Relaxed structures from a DFT study of one In atom on free-standing monolayer 1H-MoS2 with two S vacancies, one in each face and as close as they can be

They can include metastable forms and reference structures, such as a clean host or a free molecule. Learned potentials proposed many of the starting structures, and made any amorphous part.

A slab (InMo27S52, net moment 1 μB), relaxed in r2SCAN+rVV10:
80
Lattice="14.2758 8.2421 0 -14.2758 8.2421 0 0 0 17" pbc="T T F"
S -1.551 2.708 6.239
S 1.546 13.811 6.239
S 1.524 2.669 6.255
S -4.748 2.766 6.257
S 4.735 2.758 6.262
S -9.54 5.527 6.258
S -6.354 5.522 6.258
S -3.173 5.503 6.255
S -0.003 5.503 6.256
S 3.162 5.484 6.26
S 6.35 5.515 6.261
S 9.548 5.535 6.26
S -11.243 8.27 6.264
S -7.975 8.273 6.262
S -4.769 8.271 6.26
S -1.591 8.263 6.256
S 1.589 8.256 6.256
S 4.766 8.257 6.26
S 7.969 8.271 6.259
S 11.229 8.284 6.264
S -6.347 11.017 6.26
S -3.156 11.033 6.256
S 0.001 11.016 6.252
S 3.162 11.018 6.254
S 6.344 11.011 6.258
S -1.521 13.835 6.254
Mo -1.405 0.936 7.793
Mo 1.377 0.861 7.808
Mo 3.144 3.643 7.816
Mo -6.343 3.686 7.812
Mo -3.161 3.666 7.81
Mo -0.01 3.656 7.811
Mo 6.336 3.682 7.815
Mo -11.149 6.442 7.809
Mo -7.952 6.437 7.812
Mo -4.761 6.431 7.811
Mo -1.589 6.424 7.81
Mo 1.582 6.418 7.811
Mo 4.754 6.419 7.813
Mo 7.952 6.437 7.812
Mo 11.158 6.458 7.808
Mo -9.578 9.181 7.816
Mo -6.366 9.183 7.813
Mo -3.173 9.192 7.81
Mo 0 9.179 7.809
Mo 3.173 9.181 7.81
Mo 6.361 9.177 7.812
Mo 9.568 9.19 7.811
Mo -4.747 11.941 7.811
Mo 1.572 11.942 7.806
Mo 4.748 11.932 7.81
Mo -1.56 11.954 7.806
Mo 0.051 14.802 7.783
S 11.243 8.29 9.345
S -1.503 13.844 9.346
S -1.55 2.703 9.372
S 1.519 2.672 9.368
S -4.749 2.768 9.363
S 4.738 2.76 9.368
S -9.542 5.526 9.362
S -6.354 5.522 9.365
S -3.172 5.503 9.365
S -0.004 5.503 9.365
S 3.161 5.488 9.365
S 6.352 5.518 9.365
S 9.552 5.536 9.36
S -11.246 8.267 9.358
S -7.972 8.27 9.365
S -4.767 8.271 9.363
S -1.59 8.263 9.363
S 1.587 8.258 9.364
S 4.765 8.259 9.363
S 7.969 8.27 9.363
S -6.343 11.017 9.365
S -3.153 11.035 9.362
S 0.002 11.016 9.36
S 3.16 11.02 9.363
S 6.342 11.012 9.364
S 1.533 13.818 9.362
In -0.015 0.021 10.761
